Relaxed crystal structures

MgPdInSb3 (P4/nmm), relaxed in r2SCAN+rVV10:
{"group": "P4/nmm", "origin": 2, "cell": {"a": 4.246, "c": 15.886}, "sites": [["Mg", "2a", 0.75, 0.25, 0], ["Pd", "2c", 0.25, 0.25, 0.1163], ["In", "2c", 0.25, 0.25, 0.686], ["Sb", "2c", 0.25, 0.25, 0.3023], ["Sb", "2c", 0.25, 0.25, 0.4895], ["Sb", "2c", 0.25, 0.25, 0.8711]]}

MgPdInSb3 (P3m1), relaxed in r2SCAN+rVV10:
{"group": "P3m1", "cell": {"a": 4.466, "c": 18.735}, "sites": [["Sb", "1a", 0, 0, 0], ["Pd", "1b", "1/3", "2/3", 0.0464], ["Mg", "1c", "2/3", "1/3", 0.0939], ["Sb", "1b", "1/3", "2/3", 0.1889], ["Pd", "1c", "2/3", "1/3", 0.2414], ["Mg", "1a", 0, 0, 0.2762], ["Sb", "1c", "2/3", "1/3", 0.3842], ["In", "1a", 0, 0, 0.45], ["Sb", "1a", 0, 0, 0.5993], ["In", "1b", "1/3", "2/3", 0.655], ["Sb", "1b", "1/3", "2/3", 0.8055], ["Sb", "1c", "2/3", "1/3", 0.8835]]}

MgPdInSb3 (P21), relaxed in r2SCAN+rVV10:
{"group": "P2_1", "cell": {"a": 6.568, "b": 7.191, "c": 6.996, "beta": 114.6}, "sites": [["Mg", "2a", -0.1218, 0, 0.6979], ["Pd", "2a", 0.5079, 0.0221, 0.271], ["In", "2a", 0.4598, 0.3596, 0.0699], ["Sb", "2a", 0.5719, 0.6683, 0.4047], ["Sb", "2a", 0.079, 0.6483, 0.6616], ["Sb", "2a", 0.9143, 0.3858, 0.8658]]}

MgPdSb2Te2 (P21), no spin, relaxed in r2SCAN+rVV10:
{"group": "P2_1", "cell": {"a": 6.867, "b": 6.647, "c": 6.811, "beta": 90.67}, "sites": [["Mg", "2a", -0.0062, 0, 0.7617], ["Pd", "2a", 0.4926, 0.0185, 0.2567], ["Te", "2a", 0.4013, 0.397, 0.1198], ["Sb", "2a", 0.6179, 0.6558, 0.3868], ["Sb", "2a", 0.1493, 0.6187, 0.6204], ["Te", "2a", 0.8816, 0.4043, 0.8507]]}

MgPdInSb3 (R3m), relaxed in r2SCAN+rVV10:
{"group": "R3m", "cell": {"a": 4.329, "c": 29.493}, "sites": [["Sb", "3a", 0, 0, 0], ["Pd", "3a", 0, 0, 0.3709], ["Sb", "3a", 0, 0, 0.742], ["Mg", "3a", 0, 0, 0.466], ["Sb", "3a", 0, 0, 0.1864], ["In", "3a", 0, 0, 0.9023]]}

MgPdInSb3 (P3m1), relaxed in r2SCAN+rVV10:
{"group": "P3m1", "cell": {"a": 4.491, "c": 18.409}, "sites": [["Sb", "1a", 0, 0, 0], ["In", "1b", "1/3", "2/3", 0.0652], ["Sb", "1b", "1/3", "2/3", 0.2178], ["In", "1c", "2/3", "1/3", 0.2732], ["Sb", "1c", "2/3", "1/3", 0.4262], ["Pd", "1a", 0, 0, 0.4661], ["Mg", "1b", "1/3", "2/3", 0.5132], ["Sb", "1a", 0, 0, 0.6127], ["Pd", "1b", "1/3", "2/3", 0.6632], ["Mg", "1c", "2/3", "1/3", 0.7014], ["Sb", "1b", "1/3", "2/3", 0.8067], ["Sb", "1c", "2/3", "1/3", 0.8886]]}

MgPdInSb3 (P3m1), relaxed in r2SCAN+rVV10:
{"group": "P3m1", "cell": {"a": 4.479, "c": 27.681}, "sites": [["Sb", "1a", 0, 0, 0], ["In", "1b", "1/3", "2/3", 0.0481], ["Sb", "1b", "1/3", "2/3", 0.1501], ["In", "1c", "2/3", "1/3", 0.1877], ["Sb", "1c", "2/3", "1/3", 0.2893], ["In", "1a", 0, 0, 0.3264], ["Sb", "1a", 0, 0, 0.4279], ["Pd", "1b", "1/3", "2/3", 0.4545], ["Mg", "1c", "2/3", "1/3", 0.4855], ["Sb", "1b", "1/3", "2/3", 0.5531], ["Pd", "1c", "2/3", "1/3", 0.5835], ["Mg", "1a", 0, 0, 0.6166], ["Sb", "1c", "2/3", "1/3", 0.6809], ["Pd", "1a", 0, 0, 0.7163], ["Mg", "1b", "1/3", "2/3", 0.7452], ["Sb", "1a", 0, 0, 0.8107], ["Sb", "1b", "1/3", "2/3", 0.8727], ["Sb", "1c", "2/3", "1/3", 0.9318]]}

Mg3Pd3In3Sb8 (R3m), no spin, relaxed in r2SCAN+rVV10:
{"group": "R3m", "cell": {"a": 4.494, "c": 77.432}, "sites": [["Sb", "3a", 0, 0, 0], ["In", "3a", 0, 0, 0.3487], ["Sb", "3a", 0, 0, 0.385], ["In", "3a", 0, 0, 0.7315], ["Sb", "3a", 0, 0, 0.7678], ["In", "3a", 0, 0, 0.1143], ["Sb", "3a", 0, 0, 0.1506], ["Pd", "3a", 0, 0, 0.4932], ["Mg", "3a", 0, 0, 0.8376], ["Sb", "3a", 0, 0, 0.5284], ["Pd", "3a", 0, 0, 0.8726], ["Mg", "3a", 0, 0, 0.2176], ["Sb", "3a", 0, 0, 0.9074], ["Pd", "3a", 0, 0, 0.2532], ["Mg", "3a", 0, 0, 0.5954], ["Sb", "3a", 0, 0, 0.2874], ["Sb", "3a", 0, 0, 0.6401]]}

MgPdInSb3 (P3m1), relaxed in r2SCAN+rVV10:
{"group": "P3m1", "cell": {"a": 4.534, "c": 27.484}, "sites": [["Sb", "1a", 0, 0, 0], ["Pd", "1b", "1/3", "2/3", 0.0388], ["Mg", "1c", "2/3", "1/3", 0.0703], ["Sb", "1b", "1/3", "2/3", 0.1361], ["Pd", "1c", "2/3", "1/3", 0.1667], ["Mg", "1a", 0, 0, 0.1974], ["Sb", "1c", "2/3", "1/3", 0.2647], ["Pd", "1a", 0, 0, 0.2984], ["Mg", "1b", "1/3", "2/3", 0.3211], ["Sb", "1a", 0, 0, 0.3934], ["Sb", "1b", "1/3", "2/3", 0.4454], ["Sb", "1c", "2/3", "1/3", 0.5154], ["Sb", "1a", 0, 0, 0.5634], ["In", "1a", 0, 0, 0.6672], ["Sb", "1c", "2/3", "1/3", 0.7036], ["In", "1c", "2/3", "1/3", 0.8061], ["Sb", "1b", "1/3", "2/3", 0.8424], ["In", "1b", "1/3", "2/3", 0.9439]]}

MgPdInSb3 (P3m1), relaxed in r2SCAN+rVV10:
{"group": "P3m1", "cell": {"a": 4.484, "c": 110.547}, "sites": [["Sb", "1a", 0, 0, 0], ["In", "1b", "1/3", "2/3", 0.0106], ["Sb", "1b", "1/3", "2/3", 0.0361], ["In", "1c", "2/3", "1/3", 0.0454], ["Sb", "1c", "2/3", "1/3", 0.0709], ["In", "1a", 0, 0, 0.0801], ["Sb", "1a", 0, 0, 0.1056], ["In", "1b", "1/3", "2/3", 0.1148], ["Sb", "1b", "1/3", "2/3", 0.1403], ["In", "1c", "2/3", "1/3", 0.1495], ["Sb", "1c", "2/3", "1/3", 0.1749], ["In", "1a", 0, 0, 0.1841], ["Sb", "1a", 0, 0, 0.2096], ["In", "1b", "1/3", "2/3", 0.2188], ["Sb", "1b", "1/3", "2/3", 0.2442], ["In", "1c", "2/3", "1/3", 0.2535], ["Sb", "1c", "2/3", "1/3", 0.2789], ["In", "1a", 0, 0, 0.2881], ["Sb", "1a", 0, 0, 0.3136], ["In", "1b", "1/3", "2/3", 0.3228], ["Sb", "1b", "1/3", "2/3", 0.3482], ["In", "1c", "2/3", "1/3", 0.3575], ["Sb", "1c", "2/3", "1/3", 0.3829], ["In", "1a", 0, 0, 0.3921], ["Sb", "1a", 0, 0, 0.4176], ["Pd", "1b", "1/3", "2/3", 0.4242], ["Mg", "1c", "2/3", "1/3", 0.4319], ["Sb", "1b", "1/3", "2/3", 0.4488], ["Pd", "1c", "2/3", "1/3", 0.4565], ["Mg", "1a", 0, 0, 0.4646], ["Sb", "1c", "2/3", "1/3", 0.481], ["Pd", "1a", 0, 0, 0.489], ["Mg", "1b", "1/3", "2/3", 0.4969], ["Sb", "1a", 0, 0, 0.5135], ["Pd", "1b", "1/3", "2/3", 0.5213], ["Mg", "1c", "2/3", "1/3", 0.5293], ["Sb", "1b", "1/3", "2/3", 0.5459], ["Pd", "1c", "2/3", "1/3", 0.5538], ["Mg", "1a", 0, 0, 0.5617], ["Sb", "1c", "2/3", "1/3", 0.5783], ["Pd", "1a", 0, 0, 0.5862], ["Mg", "1b", "1/3", "2/3", 0.5942], ["Sb", "1a", 0, 0, 0.6107], ["Pd", "1b", "1/3", "2/3", 0.6186], ["Mg", "1c", "2/3", "1/3", 0.6266], ["Sb", "1b", "1/3", "2/3", 0.6432], ["Pd", "1c", "2/3", "1/3", 0.6511], ["Mg", "1a", 0, 0, 0.659], ["Sb", "1c", "2/3", "1/3", 0.6756], ["Pd", "1a", 0, 0, 0.6835], ["Mg", "1b", "1/3", "2/3", 0.6914], ["Sb", "1a", 0, 0, 0.708], ["Pd", "1b", "1/3", "2/3", 0.7159], ["Mg", "1c", "2/3", "1/3", 0.7239], ["Sb", "1b", "1/3", "2/3", 0.7404], ["Pd", "1c", "2/3", "1/3", 0.7484], ["Mg", "1a", 0, 0, 0.7564], ["Sb", "1c", "2/3", "1/3", 0.7728], ["Pd", "1a", 0, 0, 0.7814], ["Mg", "1b", "1/3", "2/3", 0.7872], ["Sb", "1a", 0, 0, 0.8052], ["Sb", "1b", "1/3", "2/3", 0.8188], ["Sb", "1c", "2/3", "1/3", 0.8369], ["Sb", "1a", 0, 0, 0.8501], ["Sb", "1b", "1/3", "2/3", 0.869], ["Sb", "1c", "2/3", "1/3", 0.8823], ["Sb", "1a", 0, 0, 0.9015], ["Sb", "1b", "1/3", "2/3", 0.9147], ["Sb", "1c", "2/3", "1/3", 0.9341], ["Sb", "1a", 0, 0, 0.9473], ["Sb", "1b", "1/3", "2/3", 0.9669], ["Sb", "1c", "2/3", "1/3", 0.9802]]}

MgPdInSb3 (Imm2), relaxed in r2SCAN+rVV10:
{"group": "Imm2", "cell": {"a": 4.492, "b": 4.432, "c": 34.396}, "sites": [["Sb", "2a", 0, 0, 0], ["Pd", "2b", 0, 0.5, 0.0422], ["Sb", "2a", 0, 0, 0.5835], ["Mg", "2a", 0, 0, 0.0875], ["Pd", "2b", 0, 0.5, 0.6322], ["Sb", "2a", 0, 0, 0.1775], ["Mg", "2a", 0, 0, 0.6734], ["In", "2b", 0, 0.5, 0.2348], ["Sb", "2a", 0, 0, 0.7842], ["Sb", "2b", 0, 0.5, 0.8464], ["Sb", "2a", 0, 0, 0.4005], ["In", "2b", 0, 0.5, 0.4516]]}

MgPdInSb3 (R3m), relaxed in r2SCAN+rVV10:
{"group": "R3m", "cell": {"a": 4.472, "c": 55.585}, "sites": [["Sb", "3a", 0, 0, 0], ["In", "3a", 0, 0, 0.3554], ["Sb", "3a", 0, 0, 0.4058], ["In", "3a", 0, 0, 0.7579], ["Sb", "3a", 0, 0, 0.8087], ["Pd", "3a", 0, 0, 0.4893], ["Mg", "3a", 0, 0, 0.1717], ["Sb", "3a", 0, 0, 0.5378], ["Pd", "3a", 0, 0, 0.2216], ["Mg", "3a", 0, 0, 0.9007], ["Sb", "3a", 0, 0, 0.2695], ["Sb", "3a", 0, 0, 0.6298]]}

MgPdSb2 (P63mc), no spin, relaxed in r2SCAN+rVV10:
{"group": "P6_3mc", "cell": {"a": 4.216, "c": 11.883}, "sites": [["Sb", "2a", 0, 0, 0], ["Pd", "2b", "1/3", "2/3", 0.1105], ["Sb", "2b", "1/3", "2/3", 0.7087], ["Mg", "2b", "1/3", "2/3", 0.3521]]}

MgPdInSb3 (Cm), relaxed in r2SCAN+rVV10:
{"group": "Cm", "cell": {"a": 7.804, "b": 4.452, "c": 35.467, "beta": 91.81}, "sites": [["Mg", "2a", 0, 0, 0], ["Mg", "2a", 0.0456, 0, 0.2954], ["Mg", "2a", 0.3195, 0, 0.904], ["Mg", "2a", 0.6976, 0, 0.1955], ["Pd", "2a", 0.0331, 0, 0.2191], ["Pd", "2a", 0.3817, 0, 0.3228], ["Pd", "2a", 0.671, 0, 0.0275], ["Pd", "2a", 0.9898, 0, 0.9235], ["In", "2a", 0.3073, 0, 0.8127], ["In", "2a", 0.419, 0, 0.4003], ["In", "2a", 0.592, 0, 0.703], ["In", "2a", 0.6847, 0, 0.1046], ["Sb", "2a", 0.0223, 0, 0.1441], ["Sb", "2a", 0.0691, 0, 0.4404], ["Sb", "2a", 0.1657, 0, 0.5938], ["Sb", "2a", 0.2673, 0, 0.7347], ["Sb", "2a", 0.3422, 0, 0.0485], ["Sb", "2a", 0.3699, 0, 0.2462], ["Sb", "2a", 0.4416, 0, 0.54], ["Sb", "2a", 0.661, 0, 0.9509], ["Sb", "2a", 0.7183, 0, 0.3442], ["Sb", "2a", 0.8038, 0, 0.6383], ["Sb", "2a", 0.7995, 0, 0.495], ["Sb", "2a", 0.9802, 0, 0.848]]}

Mg2Pd2InSb3 (P63mc), relaxed in r2SCAN+rVV10:
{"group": "P6_3mc", "cell": {"a": 4.469, "c": 20.966}, "sites": [["Sb", "2b", "1/3", "2/3", 0], ["Pd", "2b", "1/3", "2/3", 0.5353], ["Mg", "2a", 0, 0, 0.0822], ["Sb", "2b", "1/3", "2/3", 0.6652], ["Pd", "2a", 0, 0, 0.211], ["Mg", "2b", "1/3", "2/3", 0.2512], ["Sb", "2a", 0, 0, 0.3378], ["In", "2b", "1/3", "2/3", 0.405]]}
